Relaxed crystal structures

NdPtGe (I41md), relaxed in r2SCAN:
{"group": "I4_1md", "cell": {"a": 4.223, "c": 14.905}, "sites": [["Nd", "4a", 0, 0, 0], ["Pt", "4a", 0, 0, 0.4145], ["Ge", "4a", 0, 0, 0.5804]]}

PtInGe (P4/nmm), relaxed in r2SCAN:
{"group": "P4/nmm", "origin": 2, "cell": {"a": 4.404, "c": 6.167}, "sites": [["Pt", "2c", 0.25, 0.25, 0.2812], ["In", "2a", 0.75, 0.25, 0], ["Ge", "2b", 0.75, 0.25, 0.5]]}

PtZnGe (Pnma), relaxed in r2SCAN:
{"group": "Pnma", "cell": {"a": 6.262, "b": 4.285, "c": 7.265}, "sites": [["Zn", "4c", 0.0791, 0.25, 0.6192], ["Pt", "4c", 0.1855, 0.25, -0.0078], ["Ge", "4c", 0.8273, 0.25, 0.1813]]}

PtZnGe (Pnma), relaxed in r2SCAN:
{"group": "Pnma", "cell": {"a": 6.175, "b": 3.766, "c": 8.188}, "sites": [["Zn", "4c", 0.037, 0.25, 0.6608], ["Ge", "4c", 0.1719, 0.25, 0.05], ["Pt", "4c", 0.7791, 0.25, 0.1528]]}

PtInGe (F-43m), relaxed in r2SCAN:
{"group": "F-43m", "cell": {"a": 6.226}, "sites": [["Pt", "4a", 0, 0, 0], ["In", "4c", 0.25, 0.25, 0.25], ["Ge", "4d", 0.75, 0.75, 0.75]]}
